Crystal record: Sr2SbCl (P3m1)

This crystal was modelled from Ca2SbCl (P3m1; itself a randomly generated crystal) by replacing Ca by Sr.

How was it computed?
VASP relaxed the cell in PBEsol, with PBE PAW potentials (Cl, Sr_sv, Sb), a 450 eV cutoff, Gaussian smearing of 0.1 eV. That geometry also served for the hybrid HSE06@PBE (GPAW) and r2SCAN (VASP). A copy was also relaxed with the machine-learned potential PET-OMat-S.

Computing times, on virtual CPUs of a shared server
Method | k-points | One run
PBEsol (VASP) | 10×10×6 | not given
r2SCAN (VASP) | 10×10×6 | not given
HSE06@PBE (GPAW) | 6×6×3 | 5.9 min on 2 CPUs
PET-OMat-S | n/a | under 1 s on 1 CPU
One run is the wall time to compute the 4-atom cell from scratch, at fixed geometry with those k-points, plus any analysis of its bands, orbitals and charges, which differs between methods.

Where are the atoms?
The crystal is trigonal (P3m1). Its primitive cell in POSCAR format:
Sr2SbCl
1.0
4.8031 0 0
-2.4015 4.1596 0
0 0 7.7145
Cl Sr Sb
1 2 1
Direct
0 0 0.0248
0 0 0.6499
0.6667 0.3333 0.2224
0.3333 0.6667 0.4516

What does the calculation predict?
Property | Method and value
Band gap (eV) | PBEsol gives 1.19, HSE06@PBE gives 1.77, r2SCAN gives 1.54
Formation energy (eV/atom) | PBEsol gives −1.534, PET-OMat-S gives −1.600
Volume per atom (Å³) | PBEsol gives 38.53, PET-OMat-S gives 40.62
Bulk modulus (GPa) | PET-OMat-S gives 23
Harmonic-mean electron mass (m_e) | PBEsol gives 0.282, r2SCAN gives 0.343
Highest TO phonon at Γ (cm⁻¹) | PBEsol gives 178, PET-OMat-S gives 168

In PBEsol the gap is nearly direct; the valence edge is mainly Sb p and Sr d; the conduction edge is mainly Sb s, Sr s and Cl s.

What is known of its stability?
At 0 K, PBEsol finds no imaginary vibration at the zone centre.